Relaxed structures: P4132 Ta3Al2C(100) on P63mc CdS(11-20)

1 cell of Ta3Al2C(100) on 1 of CdS(11-20), with [001] along [0001]; the film is strained by +2.0% and −4.0% in the plane and +0.9% along its normal. The learned potential PET-MAD placed the film on the substrate, for up to three pairs of terminations. DFT then relaxed up to 6 Å on each side of the interface, with the rest of the substrate held and the rest of the film rigid, and the same atoms of each slab alone.

The interface (14 Al, 7 C, 18 Cd, 18 S and 21 Ta atoms), relaxed in r2SCAN+rVV10:
78
Lattice="6.7608 0 0 0 7.1867 0 0 0 43.2" pbc="T T F"
S 0.743 2.268 6.703
S 4.123 4.918 6.707
Cd 3.047 2.802 7.322
Cd 6.428 4.382 7.321
Cd 6.753 1.165 8.825
Cd 3.371 6.02 8.828
S 4.187 1.238 8.925
S 0.806 5.948 8.924
S 0.809 2.373 10.946
S 4.19 4.813 10.947
Cd 3.357 2.417 11.018
Cd 6.738 4.767 11.018
Cd 0.003 1.198 13.043
S 4.223 1.198 13.043
S 0.842 5.989 13.043
Cd 3.383 5.989 13.043
S 0.842 2.396 15.118
Cd 3.383 2.396 15.118
Cd 0.003 4.791 15.118
S 4.223 4.791 15.118
Cd 0.003 1.198 17.193
S 4.223 1.198 17.193
S 0.842 5.989 17.193
Cd 3.383 5.989 17.193
Cd 3.313 2.435 19.195
S 4.262 4.779 19.221
S 0.789 2.387 19.288
Cd 0.035 4.797 19.295
Cd 6.641 1.061 21.227
Cd 3.465 6.03 21.239
S 4.099 1.287 21.269
S 0.949 5.956 21.357
S 4.833 5.454 23.388
Cd 3.344 1.822 23.642
S 6.652 1.492 23.784
Cd 0.94 5.419 23.889
Al 3.295 4.768 24.915
Ta 5.758 3.564 25.038
Ta 5.299 0.119 25.521
Al 1.054 1.659 25.783
C 6.345 5.519 26.038
Ta 3.615 2.403 26.338
Al 2.711 6.839 26.541
Ta 1.234 4.281 26.708
Ta 4.695 4.902 27.406
Al 6.051 2.276 27.543
Ta 0.162 6.719 27.818
C 2.979 3.675 27.969
Al 4.36 0.464 28.338
Ta 1.868 1.85 28.52
Ta 2.464 5.463 29.141
Al 6.754 4.061 29.295
C 1.308 0.042 29.669
Ta 4.165 3.091 29.731
Al 5.071 5.883 30.092
Ta 6.402 1.283 30.286
Ta 3.017 0.653 30.92
Al 1.69 3.269 31.109
C 4.701 1.894 31.515
Ta 0.775 6.034 31.469
Al 3.371 5.085 31.886
Ta 5.843 3.695 32.031
Ta 5.229 0.077 32.711
Al 0.953 1.496 32.85
C 6.381 5.474 33.248
Ta 3.539 2.428 33.267
Al 2.666 6.878 33.678
Ta 1.33 4.25 33.791
Ta 4.678 4.89 34.455
Al 6.007 2.217 34.637
C 3.018 3.626 34.987
Ta 0.234 6.669 34.965
Ta 1.818 1.964 35.642
Al 4.243 0.292 35.703
C 2.064 7.169 36.115
Ta 2.376 5.165 36.292
Al 6.631 4.179 36.407
Ta 4.204 2.946 36.541

The strained slab of P4132 Ta3Al2C(100) alone (14 Al, 7 C and 21 Ta atoms), relaxed in r2SCAN+rVV10:
42
Lattice="6.7608 0 0 0 7.1867 0 0 0 25.6" pbc="T T F"
Al 3.373 4.904 6.929
Ta 5.72 3.712 7.22
Ta 5.234 0.038 7.726
Al 0.872 1.64 7.774
C 6.398 5.529 8.117
Ta 3.552 2.43 8.397
Al 2.608 6.871 8.543
Ta 1.261 4.296 8.844
Ta 4.706 4.882 9.524
Al 6.009 2.272 9.631
Ta 0.147 6.702 9.966
C 2.996 3.67 10.054
Al 4.31 0.458 10.416
Ta 1.831 1.868 10.596
Ta 2.445 5.445 11.257
Al 6.739 4.059 11.399
C 1.315 0.049 11.767
Ta 4.149 3.086 11.838
Al 5.06 5.887 12.198
Ta 6.388 1.288 12.388
Ta 3.007 0.651 13.021
Al 1.681 3.268 13.21
C 4.691 1.893 13.615
Ta 0.766 6.032 13.569
Al 3.362 5.084 13.986
Ta 5.834 3.694 14.132
Ta 5.22 0.076 14.811
Al 0.944 1.495 14.951
C 6.372 5.473 15.348
Ta 3.53 2.426 15.367
Al 2.656 6.876 15.779
Ta 1.32 4.248 15.891
Ta 4.669 4.889 16.555
Al 5.998 2.215 16.737
C 3.008 3.625 17.087
Ta 0.225 6.667 17.066
Ta 1.808 1.963 17.743
Al 4.234 0.29 17.803
C 2.054 7.168 18.215
Ta 2.367 5.163 18.393
Al 6.621 4.178 18.508
Ta 4.194 2.944 18.642

The interface (14 Al, 7 C, 18 Cd, 18 S and 21 Ta atoms), relaxed in r2SCAN+rVV10:
78
Lattice="6.7608 0 0 0 7.1867 0 0 0 43.2" pbc="T T F"
S 0.743 2.268 6.787
S 4.123 4.918 6.791
Cd 3.047 2.802 7.406
Cd 6.428 4.382 7.405
Cd 6.753 1.165 8.909
Cd 3.371 6.02 8.912
S 4.187 1.238 9.009
S 0.806 5.948 9.008
S 0.809 2.373 11.03
S 4.19 4.813 11.031
Cd 3.357 2.417 11.102
Cd 6.738 4.767 11.102
Cd 0.003 1.198 13.127
S 4.223 1.198 13.127
S 0.842 5.989 13.127
Cd 3.383 5.989 13.127
S 0.842 2.396 15.202
Cd 3.383 2.396 15.202
Cd 0.003 4.791 15.202
S 4.223 4.791 15.202
Cd 0.003 1.198 17.277
S 4.223 1.198 17.277
S 0.842 5.989 17.277
Cd 3.383 5.989 17.277
S 0.91 2.442 19.239
Cd 3.437 2.498 19.282
Cd 0.021 4.803 19.401
S 4.237 4.893 19.461
Cd 0.1 0.996 21.128
S 4.348 1.164 21.214
S 0.906 5.86 21.552
Cd 3.453 5.972 21.707
Cd 4.209 2.99 22.95
S 1.161 2.401 22.977
Cd 0.052 5.107 23.855
S 4.118 6.578 24.334
Ta 6.445 1.995 24.873
Al 2.073 3.385 24.953
C 0.674 0.208 25.328
Ta 4.565 4.202 25.473
Al 3.784 1.473 25.729
Ta 2.231 6.141 25.929
Ta 5.717 6.748 26.516
Al 0.305 4.124 26.73
Ta 1.216 1.374 27.146
C 4.007 5.499 27.135
Al 5.403 2.31 27.543
Ta 2.898 3.706 27.715
Ta 3.51 0.099 28.321
Al 1.016 5.885 28.504
C 2.39 1.902 28.892
Ta 5.195 4.942 28.916
Al 6.107 0.528 29.284
Ta 0.677 3.135 29.491
Ta 4.068 2.504 30.126
Al 2.725 5.122 30.313
Ta 1.81 0.7 30.673
C 5.736 3.748 30.719
Al 4.413 6.935 31.099
Ta 0.125 5.54 31.251
Ta 6.279 1.934 31.878
Al 2.006 3.342 32.059
C 0.654 0.11 32.443
Ta 4.598 4.306 32.497
Al 3.7 1.532 32.857
Ta 2.382 6.103 33.04
Ta 5.701 6.754 33.654
Al 0.324 4.143 33.86
Ta 1.195 1.36 34.132
C 3.975 5.543 34.324
Al 5.369 2.333 34.698
Ta 2.919 3.654 34.789
Ta 3.43 0.284 35.454
Ta 5.263 4.954 35.806
Al 1.16 5.74 35.785
C 2.274 1.92 35.985
Al 6.104 0.452 36.385
Ta 0.669 2.991 36.436

The strained slab of P4132 Ta3Al2C(100) alone (14 Al, 7 C and 21 Ta atoms), relaxed in r2SCAN+rVV10:
42
Lattice="6.7608 0 0 0 7.1867 0 0 0 25.6" pbc="T T F"
Ta 6.451 1.864 7.045
Al 2.069 3.339 7.028
C 0.723 0.212 7.466
Ta 4.625 4.137 7.737
Al 3.804 1.384 7.76
Ta 2.204 6.059 8.081
Ta 5.802 6.633 8.647
Al 0.341 4.05 8.852
C 4.02 5.487 9.206
Ta 1.255 1.316 9.293
Al 5.41 2.234 9.66
Ta 2.923 3.65 9.843
Ta 3.533 7.182 10.441
Al 1.047 5.823 10.624
C 2.446 1.829 11.019
Ta 5.223 4.862 11.02
Al 6.134 0.463 11.406
Ta 0.711 3.067 11.618
Ta 4.098 2.435 12.265
Al 2.76 5.057 12.437
Ta 1.845 0.635 12.797
C 5.771 3.682 12.843
Al 4.448 6.87 13.223
Ta 0.16 5.475 13.374
Ta 6.314 1.869 14.002
Al 2.041 3.277 14.183
C 0.689 0.045 14.567
Ta 4.633 4.241 14.621
Al 3.735 1.467 14.981
Ta 2.417 6.038 15.164
Ta 5.736 6.689 15.778
Al 0.359 4.077 15.984
Ta 1.23 1.295 16.256
C 4.01 5.478 16.448
Al 5.404 2.268 16.822
Ta 2.954 3.589 16.913
Ta 3.465 0.218 17.578
Ta 5.298 4.889 17.93
Al 1.195 5.674 17.909
C 2.309 1.855 18.109
Al 6.139 0.387 18.509
Ta 0.704 2.925 18.56

The interface (14 Al, 7 C, 18 Cd, 18 S and 21 Ta atoms), relaxed in r2SCAN+rVV10:
78
Lattice="6.7608 0 0 0 7.1867 0 0 0 43.2" pbc="T T F"
S 0.743 2.268 6.544
S 4.123 4.918 6.548
Cd 3.047 2.802 7.163
Cd 6.428 4.382 7.162
Cd 6.753 1.165 8.666
Cd 3.371 6.02 8.669
S 4.187 1.238 8.766
S 0.806 5.948 8.765
S 0.809 2.373 10.787
S 4.19 4.813 10.789
Cd 3.357 2.417 10.859
Cd 6.738 4.767 10.859
Cd 0.003 1.198 12.884
S 4.223 1.198 12.884
S 0.842 5.989 12.884
Cd 3.383 5.989 12.884
S 0.842 2.396 14.959
Cd 3.383 2.396 14.959
Cd 0.003 4.791 14.959
S 4.223 4.791 14.959
Cd 0.003 1.198 17.034
S 4.223 1.198 17.034
S 0.842 5.989 17.034
Cd 3.383 5.989 17.034
Cd 3.41 2.419 19.081
S 0.883 2.481 19.054
S 4.242 4.775 19.07
Cd 0.015 4.886 19.184
S 4.389 0.953 20.895
Cd 0.189 1.176 21.063
Cd 3.306 5.831 21.178
S 0.793 5.966 21.35
S 0.996 2.703 23.104
S 4.192 4.457 23.083
Cd 4.06 1.765 23.161
Cd 6.578 5.102 23.729
C 5.312 0.617 24.841
Ta 2.528 3.65 24.873
Ta 0.223 1.733 25.239
Al 1.648 6.448 25.173
Ta 3.655 1.202 25.896
Al 4.972 3.786 26.113
C 1.863 2.402 26.461
Ta 5.838 6.586 26.565
Ta 0.733 4.253 27.02
Al 3.248 5.58 26.96
Ta 1.34 0.657 27.705
Al 5.632 2.029 27.886
Ta 3.03 2.98 28.28
C 0.229 6.024 28.27
Al 3.942 0.203 28.657
Ta 5.283 4.77 28.876
Ta 1.885 5.417 29.499
Al 0.562 2.809 29.664
Ta 6.4 0.034 30.042
C 3.586 4.174 30.089
Al 2.245 0.991 30.475
Ta 4.72 2.379 30.623
Ta 4.113 5.978 31.29
Al 6.591 4.584 31.419
C 5.254 0.579 31.823
Ta 2.427 3.621 31.854
Al 1.519 6.402 32.231
Ta 0.191 1.809 32.41
Ta 3.564 1.166 33.051
Al 4.904 3.77 33.223
C 1.856 2.407 33.639
Ta 5.815 6.551 33.612
Al 3.239 5.593 34.035
Ta 0.717 4.223 34.114
Ta 1.281 0.617 34.862
Al 5.636 2.027 35.052
Ta 3.072 3.018 35.256
C 0.196 6.017 35.455
Al 3.824 0.151 35.861
Ta 5.312 4.775 35.878
Ta 1.915 5.324 36.428
Al 0.707 2.882 36.724

The strained slab of P4132 Ta3Al2C(100) alone (14 Al, 7 C and 21 Ta atoms), relaxed in r2SCAN+rVV10:
42
Lattice="6.7608 0 0 0 7.1867 0 0 0 25.6" pbc="T T F"
C 5.416 0.644 6.886
Ta 2.534 3.673 6.991
Al 1.515 6.369 7.103
Ta 0.288 1.77 7.258
Ta 3.663 1.188 7.733
Al 5.023 3.8 8.015
C 1.932 2.401 8.479
Ta 5.838 6.615 8.567
Al 3.259 5.593 8.903
Ta 0.757 4.243 9.011
Ta 1.368 0.683 9.668
Al 5.656 2.049 9.835
C 0.27 6.037 10.241
Ta 3.074 2.99 10.265
Al 3.968 0.214 10.613
Ta 5.304 4.788 10.839
Ta 1.918 5.429 11.475
Al 0.592 2.822 11.638
Ta 6.428 0.049 12.002
C 3.619 4.189 12.061
Al 2.277 1.004 12.446
Ta 4.752 2.392 12.595
Ta 4.145 5.991 13.261
Al 6.623 4.597 13.39
C 5.286 0.592 13.795
Ta 2.459 3.634 13.825
Al 1.551 6.415 14.203
Ta 0.223 1.822 14.382
Ta 3.596 1.179 15.022
Al 4.936 3.783 15.194
C 1.888 2.42 15.611
Ta 5.847 6.564 15.583
Al 3.271 5.606 16.006
Ta 0.749 4.236 16.085
Ta 1.313 0.63 16.834
Al 5.668 2.04 17.023
Ta 3.104 3.031 17.227
C 0.228 6.03 17.426
Al 3.856 0.164 17.832
Ta 5.344 4.788 17.85
Ta 1.947 5.337 18.399
Al 0.739 2.895 18.696
